Relaxed structures: P63mc AlN(10-10) on Pnnm OsSb2(101)

6 cells of AlN(10-10) on 2 of OsSb2(101), with [1-210] along [1-1-1]; the film is strained by +2.4% and −4.2% in the plane and +0.6% along its normal. The learned potential PET-MAD placed the film on the substrate, for up to three pairs of terminations. DFT then relaxed up to 6 Å on each side of the interface, with the rest of the substrate held and the rest of the film rigid, and the same atoms of each slab alone.

The interface (84 Al, 84 N, 32 Os and 64 Sb atoms), relaxed in r2SCAN+rVV10:
264
Lattice="6.7031 6.7681 0 -6.7031 6.7681 0 0 0 53.76" pbc="T T F"
Sb 2.369 3.094 6.92
Sb -5.723 6.474 6.928
Sb 0.98 6.474 6.928
Sb 2.369 9.862 6.92
Os 0.084 4.124 7.504
Os -3.439 7.509 7.506
Os 3.264 7.509 7.506
Os 0.084 10.892 7.504
Sb -0.972 1.724 7.677
Sb -2.379 5.114 7.67
Sb 4.324 5.114 7.67
Sb -0.972 8.492 7.677
Sb 0.954 4.922 9.751
Sb -4.304 8.313 9.751
Sb 2.399 8.312 9.751
Sb 0.954 11.69 9.751
Os -0.015 2.47 10.236
Os -3.338 5.856 10.234
Os 3.365 5.856 10.234
Os -0.015 9.239 10.236
Sb -2.404 3.457 10.703
Sb -0.945 6.835 10.704
Sb 5.758 6.835 10.704
Sb -2.404 10.226 10.703
Sb 0.948 3.354 12.545
Sb -4.3 6.738 12.545
Sb 2.403 6.738 12.545
Sb 0.948 10.122 12.545
Os 0 0.918 13.059
Os -3.352 4.302 13.059
Os 3.352 4.302 13.059
Os 0 7.686 13.059
Sb -0.948 5.251 13.573
Sb -2.403 8.635 13.573
Sb 4.3 8.635 13.573
Sb -0.948 12.019 13.573
Sb 0.948 1.816 15.381
Sb -4.3 5.201 15.381
Sb 2.403 5.2 15.381
Sb 0.948 8.585 15.381
Os 0 6.149 15.895
Os -3.352 9.533 15.895
Os 3.352 9.533 15.895
Os 0 12.917 15.895
Sb -0.948 3.714 16.409
Sb -2.403 7.098 16.409
Sb 4.3 7.098 16.409
Sb -0.948 10.482 16.409
Sb 2.403 3.663 18.216
Sb -5.755 7.047 18.216
Sb 0.948 7.047 18.216
Sb 2.403 10.431 18.216
Os 0 4.612 18.73
Os -3.352 7.996 18.73
Os 3.352 7.996 18.73
Os 0 11.38 18.73
Sb -0.948 2.176 19.245
Sb -2.403 5.56 19.245
Sb 4.3 5.56 19.245
Sb -0.948 8.944 19.245
Sb 0.948 5.51 21.052
Sb -4.3 8.894 21.052
Sb 2.403 8.894 21.052
Sb 0.948 12.278 21.052
Os 0 3.075 21.566
Os -3.352 6.459 21.566
Os 3.352 6.459 21.566
Os 0 9.843 21.566
Sb -2.403 4.023 22.081
Sb -0.948 7.407 22.081
Sb 5.755 7.407 22.081
Sb -2.403 10.791 22.081
Sb 0.966 3.957 23.91
Sb -4.277 7.339 23.906
Sb 0.971 10.698 23.905
Sb 2.397 7.292 23.957
Os 3.374 4.909 24.333
Os 0.023 1.537 24.354
Os -3.34 4.936 24.372
Os -0.001 8.321 24.422
Sb -2.377 2.48 24.839
Sb -0.964 5.902 24.938
Sb 5.685 5.906 24.927
Sb -2.416 9.297 24.941
Sb 1.024 2.287 26.719
Sb -4.311 5.669 26.8
Sb 1.089 9.067 26.791
Os -3.24 3.371 27.112
Os -0.01 13.394 27.185
Os 3.334 3.389 27.306
Os -0.077 6.778 27.267
Sb 2.363 5.827 27.586
Sb -0.781 4.275 27.688
Sb -2.513 7.702 27.728
Sb 4.486 7.906 27.798
Sb -0.892 10.859 27.771
Al 2.766 10.46 29.621
Al 1.716 2.588 29.698
N 0.28 3.825 29.741
Al 0.499 8.114 29.675
Al 3.902 4.642 29.849
N 2.621 5.99 29.814
Al 6.286 6.855 29.8
N -2.864 7.217 29.795
N -0.721 9.55 29.807
Al -1.57 5.884 29.886
N 4.888 8.161 29.866
N 1.467 11.782 29.889
N 1.003 1.061 30.596
Al -1.143 2.99 30.647
N -2.42 4.377 30.639
Al -4.411 6.464 30.627
N 2.035 8.889 30.559
N 3.135 3.217 30.747
Al 1.107 5.293 30.666
N 5.389 5.451 30.692
N -0.143 6.671 30.741
Al 3.325 7.528 30.668
Al -2.183 8.739 30.697
Al 0.07 10.952 30.736
Al 0.598 1.364 32.446
Al 1.708 9.242 32.434
N -0.745 2.678 32.464
Al 2.795 3.612 32.531
Al -2.785 4.743 32.462
N 1.478 4.939 32.486
Al 5.032 5.873 32.484
N -4.075 6.109 32.469
Al -0.53 7.014 32.528
N 3.702 7.202 32.485
N -1.845 8.347 32.502
N 0.399 10.577 32.531
N 6.525 6.649 33.345
N 2.046 2.123 33.381
Al 0.004 4.166 33.369
N 4.285 4.388 33.378
N -1.306 5.509 33.367
Al 2.243 6.428 33.379
Al -3.325 7.57 33.378
N 0.949 7.777 33.375
Al 4.486 8.684 33.368
Al -1.087 9.829 33.387
N 3.172 10.024 33.351
Al 1.155 12.083 33.366
Al 1.696 2.486 35.181
N 0.377 3.823 35.186
Al 3.931 4.742 35.181
Al -1.655 5.87 35.181
N 2.611 6.079 35.186
Al 6.165 6.998 35.181
N -2.975 7.207 35.186
Al 0.579 8.126 35.181
N 4.846 8.335 35.186
N -0.74 9.463 35.186
Al 2.813 10.382 35.181
N 1.494 11.719 35.186
N 0.935 1.003 36.071
Al -1.097 3.051 36.076
N 3.169 3.259 36.071
N -2.417 4.387 36.071
Al 1.138 5.307 36.076
N 5.403 5.515 36.071
Al -4.448 6.435 36.076
N -0.182 6.643 36.071
Al 3.372 7.563 36.076
Al -2.214 8.691 36.076
N 2.052 8.899 36.071
Al 0.02 10.947 36.076
Al 0.579 1.358 37.884
N -0.74 2.695 37.889
Al 2.813 3.614 37.884
Al -2.772 4.742 37.884
N 1.494 4.951 37.889
Al 5.048 5.87 37.884
N -4.092 6.079 37.889
Al -0.538 6.998 37.884
N 3.728 7.207 37.889
N -1.857 8.335 37.889
Al 1.696 9.254 37.884
N 0.377 10.591 37.889
N 2.052 2.131 38.774
Al 0.02 4.179 38.779
N 4.286 4.387 38.774
N -1.3 5.515 38.774
Al 2.255 6.435 38.779
N 6.521 6.643 38.774
Al -3.331 7.563 38.779
N 0.935 7.771 38.774
Al 4.489 8.691 38.779
Al -1.097 9.819 38.779
N 3.169 10.027 38.774
Al 1.138 12.075 38.779
Al 1.696 2.486 40.587
N 0.377 3.823 40.592
Al 3.931 4.742 40.587
Al -1.655 5.87 40.587
N 2.611 6.079 40.592
Al 6.165 6.998 40.587
N -2.975 7.207 40.592
Al 0.579 8.126 40.587
N 4.846 8.335 40.592
N -0.74 9.463 40.592
Al 2.813 10.382 40.587
N 1.494 11.719 40.592
N 0.935 1.003 41.477
Al -1.097 3.051 41.482
N 3.169 3.259 41.477
N -2.417 4.387 41.477
Al 1.138 5.307 41.482
N 5.403 5.515 41.477
Al -4.448 6.435 41.482
N -0.182 6.643 41.477
Al 3.372 7.563 41.482
Al -2.214 8.691 41.482
N 2.052 8.899 41.477
Al 0.02 10.947 41.482
Al 0.588 1.351 43.297
N -0.734 2.692 43.295
Al 2.822 3.607 43.297
Al -2.764 4.736 43.297
N 1.5 4.948 43.295
Al 5.057 5.864 43.297
N -4.086 6.076 43.295
Al -0.529 6.992 43.297
N 3.734 7.204 43.295
N -1.852 8.332 43.295
Al 1.705 9.248 43.297
N 0.383 10.588 43.295
Al 0.016 4.187 44.142
Al 2.25 6.442 44.142
Al -3.336 7.571 44.142
Al 4.484 8.699 44.142
Al -1.102 9.827 44.142
Al 1.133 12.083 44.142
N 2.053 2.132 44.178
N 4.287 4.388 44.178
N -1.299 5.517 44.178
N 6.521 6.645 44.178
N 0.936 7.773 44.178
N 3.17 10.029 44.178
N 0.396 3.812 45.992
N 2.631 6.068 45.992
N -2.955 7.196 45.992
N 4.865 8.324 45.992
N -0.721 9.452 45.992
N 1.514 11.708 45.992
Al 1.714 2.473 46.063
Al 3.948 4.729 46.063
Al -1.638 5.857 46.063
Al 6.182 6.985 46.063
Al 0.596 8.113 46.063
Al 2.831 10.369 46.063
Al -1.17 3.13 46.647
Al 1.065 5.386 46.647
Al -4.521 6.514 46.647
Al 3.299 7.642 46.647
Al -2.287 8.77 46.647
Al -0.053 11.026 46.647
N 0.946 0.997 46.848
N 3.18 3.253 46.848
N -2.405 4.381 46.848
N 5.415 5.509 46.848
N -0.171 6.637 46.848
N 2.063 8.893 46.848

The strained slab of P63mc AlN(10-10) alone (84 Al and 84 N atoms), relaxed in r2SCAN+rVV10:
168
Lattice="6.7031 6.7681 0 -6.7031 6.7681 0 0 0 30.24" pbc="T T F"
N 0.416 3.814 6.603
N 2.651 6.07 6.603
N -2.935 7.198 6.603
N 4.885 8.326 6.603
N -0.701 9.454 6.603
N 1.533 11.71 6.603
Al 1.652 2.564 6.8
Al 3.886 4.82 6.8
Al -1.7 5.948 6.8
Al 6.12 7.076 6.8
Al 0.534 8.204 6.8
Al 2.769 10.46 6.8
Al -1.052 3.036 7.383
Al 1.182 5.292 7.383
Al -4.404 6.42 7.383
Al 3.417 7.548 7.383
Al -2.169 8.676 7.383
Al 0.065 10.932 7.383
N -2.367 4.372 7.462
N -0.133 6.628 7.462
N -5.719 7.756 7.462
N 2.101 8.884 7.462
N -3.485 10.012 7.462
N -1.25 12.268 7.462
Al 0.602 1.367 9.304
N -0.71 2.696 9.271
Al 2.837 3.623 9.304
Al -2.749 4.751 9.304
N 1.524 4.952 9.271
Al 5.071 5.879 9.304
N -4.062 6.08 9.271
Al -0.515 7.007 9.304
N 3.758 7.208 9.271
N -1.827 8.336 9.271
Al 1.72 9.263 9.304
N 0.407 10.592 9.271
Al 0.057 4.173 10.147
Al 2.291 6.429 10.147
Al -3.294 7.557 10.147
Al 4.526 8.685 10.147
Al -1.06 9.813 10.147
Al 1.174 12.069 10.147
N 2.086 2.129 10.155
N 4.321 4.385 10.155
N -1.265 5.513 10.155
N 6.555 6.641 10.155
N 0.969 7.769 10.155
N 3.204 10.025 10.155
Al 1.726 2.488 11.968
N 0.407 3.825 11.974
Al 3.961 4.744 11.968
Al -1.625 5.872 11.968
N 2.642 6.081 11.974
Al 6.195 7 11.968
N -2.944 7.209 11.974
Al 0.609 8.128 11.968
N 4.876 8.337 11.974
N -0.71 9.465 11.974
Al 2.844 10.384 11.968
N 1.524 11.721 11.974
N 0.965 1.004 12.858
Al -1.066 3.053 12.863
N 3.199 3.26 12.858
N -2.387 4.388 12.858
Al 1.168 5.309 12.863
N 5.434 5.516 12.858
Al -4.418 6.437 12.863
N -0.152 6.644 12.858
Al 3.402 7.565 12.863
Al -2.184 8.693 12.863
N 2.082 8.901 12.858
Al 0.051 10.949 12.863
Al 0.609 1.36 14.671
N -0.71 2.697 14.677
Al 2.844 3.616 14.671
Al -2.742 4.744 14.671
N 1.524 4.953 14.677
Al 5.078 5.872 14.671
N -4.062 6.081 14.677
Al -0.508 7 14.671
N 3.759 7.209 14.677
N -1.827 8.337 14.677
Al 1.726 9.256 14.671
N 0.407 10.593 14.677
N 2.082 2.132 15.561
Al 0.051 4.181 15.566
N 4.316 4.388 15.561
N -1.269 5.516 15.561
Al 2.285 6.437 15.566
N 6.551 6.644 15.561
Al -3.301 7.565 15.566
N 0.965 7.772 15.561
Al 4.519 8.693 15.566
Al -1.066 9.821 15.566
N 3.199 10.028 15.561
Al 1.168 12.077 15.566
Al 1.726 2.488 17.374
N 0.407 3.825 17.38
Al 3.961 4.744 17.374
Al -1.625 5.872 17.374
N 2.642 6.081 17.38
Al 6.195 7 17.374
N -2.944 7.209 17.38
Al 0.609 8.128 17.374
N 4.876 8.337 17.38
N -0.71 9.465 17.38
Al 2.844 10.384 17.374
N 1.524 11.721 17.38
N 0.965 1.004 18.264
Al -1.066 3.053 18.269
N 3.199 3.26 18.264
N -2.387 4.388 18.264
Al 1.168 5.309 18.269
N 5.434 5.516 18.264
Al -4.418 6.437 18.269
N -0.152 6.644 18.264
Al 3.402 7.565 18.269
Al -2.184 8.693 18.269
N 2.082 8.901 18.264
Al 0.051 10.949 18.269
Al 0.618 1.353 20.084
N -0.704 2.694 20.082
Al 2.852 3.609 20.084
Al -2.733 4.737 20.084
N 1.53 4.95 20.082
Al 5.087 5.865 20.084
N -4.056 6.078 20.082
Al -0.499 6.993 20.084
N 3.764 7.206 20.082
N -1.821 8.334 20.082
Al 1.735 9.249 20.084
N 0.413 10.59 20.082
Al 0.046 4.188 20.929
Al 2.28 6.444 20.929
Al -3.306 7.572 20.929
Al 4.515 8.7 20.929
Al -1.071 9.828 20.929
Al 1.163 12.084 20.929
N 2.083 2.134 20.965
N 4.317 4.39 20.965
N -1.269 5.518 20.965
N 6.552 6.646 20.965
N 0.966 7.774 20.965
N 3.2 10.03 20.965
N 0.426 3.813 22.779
N 2.661 6.069 22.779
N -2.925 7.197 22.779
N 4.895 8.325 22.779
N -0.691 9.453 22.779
N 1.544 11.71 22.779
Al 1.744 2.475 22.85
Al 3.978 4.731 22.85
Al -1.608 5.859 22.85
Al 6.212 6.987 22.85
Al 0.627 8.115 22.85
Al 2.861 10.371 22.85
Al -1.139 3.132 23.434
Al 1.095 5.388 23.434
Al -4.491 6.516 23.434
Al 3.329 7.644 23.434
Al -2.257 8.772 23.434
Al -0.022 11.028 23.434
N 0.976 0.998 23.635
N 3.211 3.254 23.635
N -2.375 4.383 23.635
N 5.445 5.511 23.635
N -0.141 6.639 23.635
N 2.094 8.895 23.635
